Relaxed surfaces of YCa3Te4 (R-3m)

Miller indices refer to the conventional cell with roughly a = 4.4 Å, c = 43.4 Å. A slab's termination, or an adsorbate's site, needn't be the most stable one. Unless it was free, the lattice is the bulk crystal's, which may come from another functional.

A (01-18) slab (12 Ca, 16 Te and 4 Y atoms), relaxed in r2SCAN+rVV10:
32
Lattice="4.4254 0 0 0 17.8131 0 0 0 24.7772" pbc="T T F"
Te 0 0.04 7.505
Te 0 4.58 7.457
Te 0 9.057 7.609
Te 0 13.311 7.606
Ca 2.213 2.319 7.698
Ca 2.213 6.808 7.812
Ca 2.213 15.622 7.791
Y 2.213 11.146 8.076
Ca 0 4.594 10.635
Ca 0 0.106 10.72
Te 2.213 2.354 10.784
Y 0 9.009 10.785
Ca 0 13.427 10.821
Te 2.213 6.825 10.873
Te 2.213 15.669 10.866
Te 2.213 11.189 11.019
Te 0 4.647 13.758
Te 0 0.168 13.911
Te 0 9.012 13.905
Ca 2.213 2.409 13.956
Y 2.213 6.827 13.992
Te 0 13.483 13.993
Ca 2.213 11.242 14.142
Ca 2.213 15.731 14.057
Y 0 4.691 16.702
Ca 0 0.215 16.987
Ca 0 9.028 16.965
Ca 0 13.518 17.079
Te 2.213 2.526 17.171
Te 2.213 6.78 17.169
Te 2.213 11.257 17.32
Te 2.213 15.796 17.273

A (0 1 -1 11) slab (12 Ca, 16 Te and 4 Y atoms), relaxed in r2SCAN+rVV10 with the first 12 atoms held:
32
Lattice="4.4254 0 0 2.2127 20.2566 0 0 0 25.9792" pbc="T T F"
Ca 4.425 5.127 11.12
Te 2.213 7.346 11.483
Ca 4.425 9.547 11.829
Te 2.213 11.764 12.191
Y 4.425 13.926 12.5
Te 2.213 16.088 12.809
Ca 4.425 18.306 13.171
Te 4.425 0.25 13.517
Ca 2.213 2.469 13.88
Te 4.425 4.687 14.243
Ca 2.213 6.888 14.59
Te 4.425 9.106 14.952
Ca 2.213 3.489 7.777
Te 4.425 5.674 7.924
Ca 2.213 7.865 8.454
Te 4.425 10.07 8.62
Ca 2.213 12.207 9.178
Te 4.425 14.434 9.304
Y 2.213 16.466 9.923
Te 4.425 18.651 9.922
Ca 4.425 0.605 10.36
Te 2.213 2.871 10.771
Y 2.213 11.353 15.305
Te 4.425 13.471 15.632
Ca 2.213 15.668 15.851
Te 4.425 17.824 16.371
Ca 2.213 20.042 16.568
Te 2.213 1.985 17.098
Ca 4.425 4.196 17.274
Te 2.213 6.442 17.82
Y 4.425 8.708 17.859
Te 2.213 10.666 18.328

A (01-15) slab (18 Ca, 24 Te and 6 Y atoms), relaxed in r2SCAN+rVV10:
48
Lattice="8.8508 0 0 2.2127 15.9267 0 0 0 25.8323" pbc="T T F"
Ca 6.635 3.399 7.764
Te 4.38 1.599 7.946
Te 8.895 1.604 7.95
Ca 4.421 15.51 8.722
Ca 8.854 15.513 8.732
Te 2.213 13.268 9.003
Te 6.637 13.272 8.975
Te 6.638 9.13 9.721
Te 2.212 9.176 9.717
Y 4.439 11.26 9.803
Y 8.837 11.26 9.804
Ca 4.373 7.037 10.261
Ca 8.903 7.036 10.263
Te 6.639 4.817 10.442
Te 2.212 4.823 10.521
Ca 4.363 2.56 10.989
Ca 8.914 2.556 10.988
Te 2.221 0.356 11.726
Te 6.63 0.396 11.724
Ca 6.65 14.107 12.116
Ca 2.2 14.125 12.167
Te 4.431 11.941 12.641
Te 8.846 11.935 12.644
Y 2.213 9.778 12.916
Y 6.638 9.778 12.916
Te 4.43 7.622 13.188
Te 8.845 7.616 13.191
Ca 2.225 5.431 13.665
Ca 6.626 5.45 13.716
Te 4.434 3.234 14.108
Te 8.843 3.274 14.106
Ca 2.149 1.074 14.844
Ca 6.7 1.071 14.843
Te 2.213 14.734 15.311
Te 6.637 14.739 15.39
Ca 4.373 12.521 15.569
Ca 8.904 12.52 15.571
Y 4.44 8.297 16.029
Y 8.837 8.297 16.029
Te 2.213 10.381 16.116
Te 6.638 10.427 16.111
Te 2.212 6.289 16.829
Te 6.639 6.284 16.857
Ca 4.422 4.044 17.101
Ca 8.855 4.047 17.111
Te 2.168 2.026 17.883
Te 6.683 2.032 17.886
Ca 4.428 0.232 18.069
